Relaxed structures from a DFT study of a free-standing 2.99 nm thick (100) film of Al (Fm-3m); 15 atomic layers

They can include metastable forms, forms that only their symmetry keeps from distorting, and reference structures, such as a clean host or a free molecule. Many lattices were held, and may come from another functional.

A film (15 Al atoms), relaxed in PBEsol:
15
Lattice="2.8202 0 0 0 2.8202 0 0 0 42.9" pbc="T T F"
Al 0.015 0.005 7.263
Al 1.424 1.417 9.315
Al 0.014 0.005 11.359
Al 1.417 1.415 13.386
Al 0.003 0.003 15.387
Al 1.412 1.412 17.402
Al 0 0.003 19.417
Al 1.41 1.415 21.436
Al 2.817 0.006 23.452
Al 1.401 1.417 25.469
Al 2.806 0.005 27.484
Al 1.392 1.413 29.485
Al 2.801 0.006 31.511
Al 1.393 1.418 33.557
Al 2.803 0.011 35.607

A film (15 Al atoms), relaxed in PBEsol:
15
Lattice="2.8202 0 0 0 2.8202 0 0 0 42.9" pbc="T T F"
Al 0 0 7.23
Al 1.41 1.41 9.283
Al 0 0 11.336
Al 1.41 1.41 13.369
Al 0 0 15.375
Al 1.41 1.41 17.396
Al 0 0 19.421
Al 1.41 1.41 21.45
Al 0 0 23.479
Al 1.41 1.41 25.504
Al 0 0 27.525
Al 1.41 1.41 29.531
Al 0 0 31.564
Al 1.41 1.41 33.617
Al 0 0 35.67

A film (15 Al atoms), relaxed in r2SCAN:
15
Lattice="2.8202 0 0 0 2.8202 0 0 0 42.9" pbc="T T F"
Al 0 0 7.483
Al 1.41 1.41 9.494
Al 0 0 11.501
Al 1.41 1.41 13.487
Al 0 0 15.463
Al 1.41 1.41 17.462
Al 0 0 19.452
Al 1.41 1.41 21.45
Al 0 0 23.448
Al 1.41 1.41 25.438
Al 0 0 27.437
Al 1.41 1.41 29.413
Al 0 0 31.399
Al 1.41 1.41 33.406
Al 0 0 35.417
